Relaxed structures from a DFT study of acetone adsorbed on Si0.5Ge0.5(100)-(2×1), with one H on each dimer atom

They can include metastable forms and reference structures, such as a clean host or a free molecule. Learned potentials proposed many of the starting structures, and made any amorphous part.

A slab (C3Ge28H30OSi28), relaxed in r2SCAN+rVV10 with the first 32 atoms held:
90
Lattice="11.0667 0 0 0 11.0667 0 0 0 32" pbc="T T F"
H 3.598 0.842 5.015
H 9.121 0.841 5.006
H 4.704 1.916 5.021
H 10.257 1.954 5.036
H 0.807 3.582 5.037
H 6.372 3.599 5.017
H 1.93 4.685 5.029
H 7.483 4.721 5.046
H 9.133 6.326 5.044
H 3.584 6.371 5
H 4.724 7.489 5.036
H 10.237 7.505 5.044
H 0.831 9.102 5.049
H 6.342 9.119 5.042
H 1.928 10.234 5.017
H 7.467 10.225 5.018
Ge 2.767 0 5.959
Ge 8.3 0 5.959
Si 0 2.767 5.959
Ge 5.533 2.767 5.959
Ge 2.767 5.533 5.959
Si 8.3 5.533 5.959
Si 0 8.3 5.959
Si 5.533 8.3 5.959
Si 1.383 1.383 7.343
Ge 6.917 1.383 7.343
Si 4.15 4.15 7.343
Ge 9.683 4.15 7.343
Si 1.383 6.917 7.343
Si 6.917 6.917 7.343
Ge 4.15 9.683 7.343
Ge 9.683 9.683 7.343
Si 2.724 2.807 8.675
Si 0.051 5.513 8.704
Ge 5.533 5.534 8.721
Ge 2.753 8.278 8.742
Si 8.258 8.303 8.688
Si 5.549 11.047 8.714
Ge 11.065 0.046 8.76
Ge 8.333 2.741 8.786
Ge 4.119 1.385 9.985
Ge 9.666 6.901 9.986
Si 1.372 4.133 10.138
Si 6.932 4.162 10.059
Si 1.394 9.701 10.056
Si 9.718 1.401 10.227
Ge 4.156 6.913 10.223
Ge 6.903 9.664 10.168
Ge 5.53 2.781 11.366
Si 8.28 5.543 11.354
Ge 11.058 8.32 11.365
Si 2.768 11.057 11.354
Si 0.041 2.769 11.578
Ge 2.728 5.492 11.632
Si 5.531 8.301 11.637
Ge 8.341 11.06 11.626
Si 1.461 1.292 12.82
Ge 9.637 4.241 12.849
Si 6.984 6.836 12.839
Si 4.079 9.771 12.834
Ge 6.831 1.435 12.921
Ge 1.286 6.986 12.942
Si 9.778 9.612 12.9
Ge 4.225 4.077 12.961
Si 5.001 0.449 14.099
Ge 3.269 2.169 14.142
Ge 7.784 3.318 14.147
Si 6.074 5.068 14.11
Si 10.511 6.063 14.131
Ge 8.789 7.791 14.106
Ge 2.255 8.885 14.121
Si 0.503 10.599 14.061
O 2.721 5.511 15.389
H 5.354 0.035 15.491
H 5.769 5.468 15.514
H 10.804 5.684 15.543
H 8.363 8.162 15.538
H 0.157 11.011 15.456
H 2.859 2.471 15.592
H 8.192 2.976 15.593
H 2.639 8.581 15.578
C 2.712 5.505 16.604
H 1.213 3.976 16.722
H 4.207 7.035 16.759
C 1.769 4.632 17.387
C 3.646 6.368 17.409
H 1.071 5.263 17.944
H 4.34 5.729 17.962
H 2.318 4.043 18.126
H 3.089 6.944 18.152

A slab (C3Ge28H30OSi28), relaxed in r2SCAN+rVV10 with the first 32 atoms held:
90
Lattice="11.0667 0 0 0 11.0667 0 0 0 32" pbc="T T F"
H 3.598 0.842 5.015
H 9.121 0.841 5.006
H 4.704 1.916 5.021
H 10.257 1.954 5.036
H 0.807 3.582 5.037
H 6.372 3.599 5.017
H 1.93 4.685 5.029
H 7.483 4.721 5.046
H 9.133 6.326 5.044
H 3.584 6.371 5
H 4.724 7.489 5.036
H 10.237 7.505 5.044
H 0.831 9.102 5.049
H 6.342 9.119 5.042
H 1.928 10.234 5.017
H 7.467 10.225 5.018
Ge 2.767 0 5.959
Ge 8.3 0 5.959
Si 0 2.767 5.959
Ge 5.533 2.767 5.959
Ge 2.767 5.533 5.959
Si 8.3 5.533 5.959
Si 0 8.3 5.959
Si 5.533 8.3 5.959
Si 1.383 1.383 7.343
Ge 6.917 1.383 7.343
Si 4.15 4.15 7.343
Ge 9.683 4.15 7.343
Si 1.383 6.917 7.343
Si 6.917 6.917 7.343
Ge 4.15 9.683 7.343
Ge 9.683 9.683 7.343
Si 2.724 2.806 8.674
Si 0.049 5.513 8.703
Ge 5.534 5.534 8.72
Ge 2.753 8.279 8.742
Si 8.258 8.304 8.689
Si 5.551 11.047 8.715
Ge 11.063 0.045 8.761
Ge 8.333 2.739 8.787
Ge 4.119 1.385 9.984
Ge 9.666 6.902 9.987
Si 1.364 4.124 10.132
Si 6.932 4.162 10.059
Si 1.393 9.7 10.057
Si 9.71 1.391 10.232
Ge 4.166 6.922 10.219
Ge 6.914 9.673 10.171
Ge 5.54 2.769 11.365
Si 8.28 5.543 11.354
Ge 11.044 8.333 11.368
Si 2.769 11.056 11.353
Si 0.032 2.757 11.577
Ge 2.729 5.492 11.602
Si 5.545 8.311 11.636
Ge 8.341 11.059 11.655
Si 1.455 1.283 12.819
Ge 9.629 4.231 12.847
Si 6.993 6.843 12.839
Si 4.088 9.777 12.832
Ge 6.829 1.438 12.946
Ge 4.222 4.08 12.932
Ge 1.289 6.982 12.912
Si 9.779 9.61 12.936
Si 4.984 0.467 14.107
Ge 3.251 2.185 14.132
Si 6.056 5.087 14.098
Si 10.533 6.039 14.12
Ge 8.81 7.768 14.121
Ge 2.277 8.865 14.108
Si 0.526 10.578 14.072
Ge 7.763 3.337 14.154
O 8.345 0.032 15.369
H 5.296 0.068 15.51
H 5.71 5.499 15.493
H 10.876 5.64 15.519
H 0.237 10.971 15.481
H 2.824 2.528 15.571
H 8.151 3.042 15.612
H 8.4 8.09 15.565
H 2.678 8.524 15.555
C 8.358 0.054 16.584
H 9.875 1.569 16.675
H 6.832 9.624 16.761
C 9.294 0.949 17.352
C 7.44 10.254 17.404
H 9.967 0.337 17.96
H 8.729 1.578 18.044
H 6.795 10.883 18.023
H 8.025 9.635 18.089

A slab (C3Ge28H30OSi28), relaxed in r2SCAN+rVV10 with the first 32 atoms held:
90
Lattice="11.0667 0 0 0 11.0667 0 0 0 32" pbc="T T F"
H 3.598 0.842 5.015
H 9.121 0.841 5.006
H 4.704 1.916 5.021
H 10.257 1.954 5.036
H 0.807 3.582 5.037
H 6.372 3.599 5.017
H 1.93 4.685 5.029
H 7.483 4.721 5.046
H 9.133 6.326 5.044
H 3.584 6.371 5
H 4.724 7.489 5.036
H 10.237 7.505 5.044
H 0.831 9.102 5.049
H 6.342 9.119 5.042
H 1.928 10.234 5.017
H 7.467 10.225 5.018
Ge 2.767 0 5.959
Ge 8.3 0 5.959
Si 0 2.767 5.959
Ge 5.533 2.767 5.959
Ge 2.767 5.533 5.959
Si 8.3 5.533 5.959
Si 0 8.3 5.959
Si 5.533 8.3 5.959
Si 1.383 1.383 7.343
Ge 6.917 1.383 7.343
Si 4.15 4.15 7.343
Ge 9.683 4.15 7.343
Si 1.383 6.917 7.343
Si 6.917 6.917 7.343
Ge 4.15 9.683 7.343
Ge 9.683 9.683 7.343
Si 2.724 2.806 8.676
Si 0.05 5.511 8.704
Ge 5.533 5.533 8.72
Ge 2.752 8.279 8.741
Si 8.259 8.303 8.687
Si 5.549 11.047 8.714
Ge 11.065 0.047 8.761
Ge 8.334 2.741 8.787
Ge 4.116 1.383 9.986
Ge 9.664 6.899 9.985
Si 1.362 4.121 10.138
Si 6.936 4.165 10.058
Si 1.398 9.705 10.057
Si 9.724 1.406 10.231
Ge 4.16 6.916 10.218
Ge 6.91 9.67 10.167
Ge 5.538 2.775 11.36
Si 8.283 5.542 11.359
Ge 11.054 8.325 11.358
Si 2.763 11.063 11.363
Si 0.038 2.766 11.601
Ge 2.725 5.486 11.61
Si 5.537 8.306 11.629
Ge 8.35 11.066 11.628
Si 1.461 1.29 12.847
Si 6.984 6.844 12.832
Si 4.087 9.77 12.826
Ge 6.84 1.441 12.926
Ge 4.223 4.072 12.941
Ge 9.632 4.242 12.866
Ge 1.284 6.98 12.922
Si 9.786 9.616 12.906
Si 5.014 0.445 14.094
Ge 3.283 2.162 14.143
Si 6.056 5.084 14.099
Si 10.508 6.069 14.129
Ge 8.788 7.798 14.102
Ge 2.274 8.865 14.11
Si 0.522 10.578 14.073
Ge 7.768 3.337 14.156
O 0.083 2.847 15.32
H 5.367 0.029 15.485
H 5.71 5.497 15.494
H 10.82 5.731 15.547
H 8.364 8.168 15.535
H 0.194 10.939 15.482
H 2.926 2.478 15.602
H 8.134 3.013 15.613
H 2.674 8.522 15.557
C 0.115 2.883 16.534
H 1.611 4.42 16.582
H 9.692 1.356 16.752
C 1.018 3.832 17.277
C 10.322 1.982 17.378
H 1.675 3.272 17.948
H 0.418 4.496 17.905
H 10.956 1.354 18.009
H 9.702 2.58 18.051

A slab (C3Ge28H30OSi28), relaxed in r2SCAN+rVV10 with the first 32 atoms held:
90
Lattice="11.0667 0 0 0 11.0667 0 0 0 32" pbc="T T F"
H 3.598 0.842 5.015
H 9.121 0.841 5.006
H 4.704 1.916 5.021
H 10.257 1.954 5.036
H 0.807 3.582 5.037
H 6.372 3.599 5.017
H 1.93 4.685 5.029
H 7.483 4.721 5.046
H 9.133 6.326 5.044
H 3.584 6.371 5
H 4.724 7.489 5.036
H 10.237 7.505 5.044
H 0.831 9.102 5.049
H 6.342 9.119 5.042
H 1.928 10.234 5.017
H 7.467 10.225 5.018
Ge 2.767 0 5.959
Ge 8.3 0 5.959
Si 0 2.767 5.959
Ge 5.533 2.767 5.959
Ge 2.767 5.533 5.959
Si 8.3 5.533 5.959
Si 0 8.3 5.959
Si 5.533 8.3 5.959
Si 1.383 1.383 7.343
Ge 6.917 1.383 7.343
Si 4.15 4.15 7.343
Ge 9.683 4.15 7.343
Si 1.383 6.917 7.343
Si 6.917 6.917 7.343
Ge 4.15 9.683 7.343
Ge 9.683 9.683 7.343
Si 2.725 2.806 8.674
Si 0.05 5.514 8.702
Ge 5.534 5.535 8.721
Ge 2.755 8.279 8.742
Si 8.257 8.303 8.689
Si 5.549 11.045 8.715
Ge 11.065 0.044 8.76
Ge 8.332 2.741 8.786
Ge 4.117 1.381 9.985
Ge 9.663 6.898 9.987
Si 1.371 4.131 10.132
Si 6.936 4.166 10.06
Si 1.398 9.703 10.057
Si 9.712 1.395 10.226
Ge 4.171 6.927 10.223
Ge 6.898 9.658 10.171
Ge 5.536 2.775 11.36
Si 8.275 5.549 11.363
Ge 11.053 8.325 11.359
Si 2.774 11.052 11.362
Si 0.037 2.765 11.568
Ge 2.736 5.499 11.608
Ge 8.334 11.051 11.628
Si 5.537 8.305 11.663
Si 1.453 1.293 12.809
Ge 9.638 4.233 12.839
Ge 6.825 1.429 12.924
Ge 4.23 4.083 12.94
Si 6.99 6.838 12.867
Ge 1.293 6.99 12.921
Si 9.774 9.605 12.906
Si 4.081 9.775 12.86
Si 4.981 0.475 14.11
Ge 3.248 2.192 14.129
Ge 7.789 3.307 14.141
Si 6.082 5.056 14.111
Si 10.537 6.042 14.12
Ge 8.815 7.77 14.12
Ge 2.246 8.893 14.121
Si 0.494 10.603 14.056
O 5.486 8.266 15.332
H 5.315 0.119 15.518
H 5.763 5.402 15.524
H 10.879 5.643 15.519
H 0.148 11.016 15.451
H 2.822 2.535 15.567
H 8.197 2.965 15.586
H 8.441 8.123 15.567
H 2.585 8.578 15.586
C 5.455 8.247 16.546
H 3.937 6.733 16.623
H 6.97 9.753 16.743
C 4.565 7.301 17.305
C 6.306 9.171 17.376
H 5.181 6.614 17.892
H 5.659 9.845 17.945
H 3.945 7.853 18.016
H 6.885 8.6 18.106

A slab (C3Ge28H30OSi28), relaxed in r2SCAN+rVV10 with the first 32 atoms held:
90
Lattice="11.0667 0 0 0 11.0667 0 0 0 32" pbc="T T F"
H 3.598 0.842 5.015
H 9.121 0.841 5.006
H 4.704 1.916 5.021
H 10.257 1.954 5.036
H 0.807 3.582 5.037
H 6.372 3.599 5.017
H 1.93 4.685 5.029
H 7.483 4.721 5.046
H 9.133 6.326 5.044
H 3.584 6.371 5
H 4.724 7.489 5.036
H 10.237 7.505 5.044
H 0.831 9.102 5.049
H 6.342 9.119 5.042
H 1.928 10.234 5.017
H 7.467 10.225 5.018
Ge 2.767 0 5.959
Ge 8.3 0 5.959
Si 0 2.767 5.959
Ge 5.533 2.767 5.959
Ge 2.767 5.533 5.959
Si 8.3 5.533 5.959
Si 0 8.3 5.959
Si 5.533 8.3 5.959
Si 1.383 1.383 7.343
Ge 6.917 1.383 7.343
Si 4.15 4.15 7.343
Ge 9.683 4.15 7.343
Si 1.383 6.917 7.343
Si 6.917 6.917 7.343
Ge 4.15 9.683 7.343
Ge 9.683 9.683 7.343
Si 2.724 2.808 8.675
Si 0.048 5.514 8.702
Ge 5.534 5.533 8.722
Ge 2.755 8.276 8.741
Si 8.258 8.302 8.69
Si 5.548 11.049 8.713
Ge 11.065 0.045 8.76
Ge 8.333 2.74 8.787
Ge 4.121 1.388 9.986
Ge 9.662 6.897 9.99
Si 1.367 4.131 10.133
Si 6.936 4.163 10.06
Si 1.397 9.7 10.054
Si 9.715 1.397 10.229
Ge 4.162 6.918 10.223
Ge 6.902 9.666 10.166
Ge 5.541 2.777 11.369
Si 8.277 5.54 11.365
Ge 11.056 8.32 11.363
Si 2.77 11.057 11.351
Si 0.038 2.768 11.575
Ge 2.733 5.487 11.618
Si 5.538 8.304 11.641
Ge 8.337 11.055 11.63
Si 1.459 1.291 12.812
Si 4.081 9.776 12.835
Ge 6.834 1.432 12.934
Ge 9.635 4.232 12.855
Si 6.982 6.835 12.852
Ge 1.289 6.984 12.934
Si 9.776 9.605 12.902
Ge 4.235 4.081 12.955
Si 4.996 0.454 14.109
Ge 3.26 2.173 14.137
Si 6.088 5.054 14.143
Si 10.524 6.048 14.137
Ge 8.8 7.781 14.118
Ge 2.247 8.899 14.114
Si 0.494 10.606 14.056
Ge 7.794 3.303 14.169
H 4.535 7.031 15.096
H 5.342 0.036 15.501
H 10.861 5.654 15.537
H 8.395 8.163 15.55
H 0.155 11.013 15.452
H 2.826 2.501 15.575
H 8.207 2.958 15.609
H 2.626 8.606 15.575
H 3.094 5.109 15.682
O 5.76 5.466 15.703
C 4.754 6.456 16.012
C 3.495 5.749 16.471
H 2.726 6.473 16.745
H 6.228 7.874 16.687
C 5.322 7.392 17.056
H 3.717 5.126 17.339
H 4.594 8.165 17.308
H 5.569 6.834 17.961

A slab (C3Ge28H30OSi28), relaxed in r2SCAN+rVV10 with the first 32 atoms held:
90
Lattice="11.0667 0 0 0 11.0667 0 0 0 32" pbc="T T F"
H 3.598 0.842 5.015
H 9.121 0.841 5.006
H 4.704 1.916 5.021
H 10.257 1.954 5.036
H 0.807 3.582 5.037
H 6.372 3.599 5.017
H 1.93 4.685 5.029
H 7.483 4.721 5.046
H 9.133 6.326 5.044
H 3.584 6.371 5
H 4.724 7.489 5.036
H 10.237 7.505 5.044
H 0.831 9.102 5.049
H 6.342 9.119 5.042
H 1.928 10.234 5.017
H 7.467 10.225 5.018
Ge 2.767 0 5.959
Ge 8.3 0 5.959
Si 0 2.767 5.959
Ge 5.533 2.767 5.959
Ge 2.767 5.533 5.959
Si 8.3 5.533 5.959
Si 0 8.3 5.959
Si 5.533 8.3 5.959
Si 1.383 1.383 7.343
Ge 6.917 1.383 7.343
Si 4.15 4.15 7.343
Ge 9.683 4.15 7.343
Si 1.383 6.917 7.343
Si 6.917 6.917 7.343
Ge 4.15 9.683 7.343
Ge 9.683 9.683 7.343
Si 2.723 2.808 8.674
Si 0.05 5.513 8.703
Ge 5.536 5.532 8.72
Ge 2.754 8.277 8.743
Si 8.258 8.303 8.688
Si 5.549 11.047 8.715
Ge 11.066 0.043 8.759
Ge 8.333 2.741 8.788
Ge 4.117 1.386 9.983
Ge 9.663 6.899 9.986
Si 1.367 4.129 10.136
Si 6.936 4.166 10.063
Si 1.393 9.697 10.057
Si 9.719 1.398 10.226
Ge 4.164 6.915 10.219
Ge 6.906 9.667 10.17
Ge 5.532 2.779 11.364
Si 8.283 5.546 11.365
Ge 11.047 8.322 11.367
Si 2.767 11.057 11.351
Si 0.034 2.766 11.578
Ge 2.727 5.495 11.616
Si 5.536 8.302 11.637
Ge 8.343 11.062 11.631
Si 1.457 1.287 12.819
Si 6.988 6.843 12.849
Si 4.081 9.773 12.828
Ge 6.834 1.442 12.923
Ge 9.645 4.245 12.859
Ge 1.281 6.983 12.933
Si 9.775 9.612 12.914
Ge 4.223 4.079 12.953
Si 5.009 0.446 14.096
Ge 3.273 2.158 14.136
Si 6.065 5.079 14.116
Ge 8.783 7.801 14.132
Ge 2.264 8.884 14.115
Si 0.507 10.595 14.069
Ge 7.777 3.327 14.154
Si 10.507 6.073 14.16
H 0.974 4.087 15.114
H 5.354 0.035 15.489
H 5.722 5.486 15.511
H 0.168 11.01 15.464
H 2.863 2.457 15.587
H 8.16 2.972 15.6
H 8.356 8.173 15.559
H 2.669 8.559 15.562
O 10.832 5.665 15.721
H 2.435 5.989 15.71
C 0.759 4.661 16.03
C 2.025 5.351 16.495
H 10.331 3.26 16.695
H 2.784 4.615 16.768
C 0.174 3.729 17.069
H 0.891 2.946 17.32
H 1.809 5.973 17.366
H 10.998 4.287 17.975

A slab (C3Ge28H30OSi28), relaxed in r2SCAN+rVV10 with the first 32 atoms held:
90
Lattice="11.0667 0 0 0 11.0667 0 0 0 32" pbc="T T F"
H 3.598 0.842 5.015
H 9.121 0.841 5.006
H 4.704 1.916 5.021
H 10.257 1.954 5.036
H 0.807 3.582 5.037
H 6.372 3.599 5.017
H 1.93 4.685 5.029
H 7.483 4.721 5.046
H 9.133 6.326 5.044
H 3.584 6.371 5
H 4.724 7.489 5.036
H 10.237 7.505 5.044
H 0.831 9.102 5.049
H 6.342 9.119 5.042
H 1.928 10.234 5.017
H 7.467 10.225 5.018
Ge 2.767 0 5.959
Ge 8.3 0 5.959
Si 0 2.767 5.959
Ge 5.533 2.767 5.959
Ge 2.767 5.533 5.959
Si 8.3 5.533 5.959
Si 0 8.3 5.959
Si 5.533 8.3 5.959
Si 1.383 1.383 7.343
Ge 6.917 1.383 7.343
Si 4.15 4.15 7.343
Ge 9.683 4.15 7.343
Si 1.383 6.917 7.343
Si 6.917 6.917 7.343
Ge 4.15 9.683 7.343
Ge 9.683 9.683 7.343
Si 2.724 2.808 8.675
Si 0.048 5.514 8.703
Ge 5.534 5.533 8.722
Ge 2.755 8.276 8.741
Si 8.258 8.302 8.69
Si 5.548 11.048 8.713
Ge 11.064 0.045 8.76
Ge 8.333 2.74 8.786
Ge 4.121 1.388 9.985
Ge 9.662 6.897 9.991
Si 1.367 4.132 10.133
Si 6.936 4.163 10.059
Si 1.396 9.699 10.054
Si 9.715 1.398 10.229
Ge 4.162 6.918 10.223
Ge 6.902 9.666 10.166
Ge 5.542 2.776 11.367
Si 8.277 5.54 11.365
Ge 11.057 8.32 11.364
Si 2.77 11.057 11.35
Si 0.038 2.768 11.575
Ge 2.733 5.488 11.618
Si 5.538 8.303 11.64
Ge 8.338 11.055 11.63
Si 1.459 1.291 12.811
Si 4.081 9.777 12.834
Ge 6.834 1.431 12.933
Ge 9.635 4.233 12.855
Si 6.981 6.835 12.853
Ge 1.29 6.984 12.936
Si 9.775 9.604 12.903
Ge 4.236 4.08 12.952
Si 4.996 0.455 14.108
Ge 3.26 2.174 14.136
Si 6.088 5.051 14.142
Si 10.524 6.049 14.139
Ge 8.798 7.781 14.119
Ge 2.249 8.9 14.115
Si 0.495 10.606 14.056
Ge 7.795 3.302 14.168
H 4.607 7.083 15.148
H 5.34 0.037 15.5
H 10.861 5.654 15.538
H 0.157 11.015 15.452
H 2.826 2.506 15.573
H 8.207 2.957 15.608
H 3.088 5.171 15.562
H 8.392 8.164 15.551
H 2.634 8.613 15.575
O 5.765 5.452 15.706
C 4.771 6.448 16.035
C 3.476 5.751 16.403
H 2.716 6.478 16.693
H 6.258 7.774 16.854
H 3.648 5.069 17.238
C 5.323 7.3 17.156
H 4.607 8.079 17.427
H 5.517 6.68 18.033
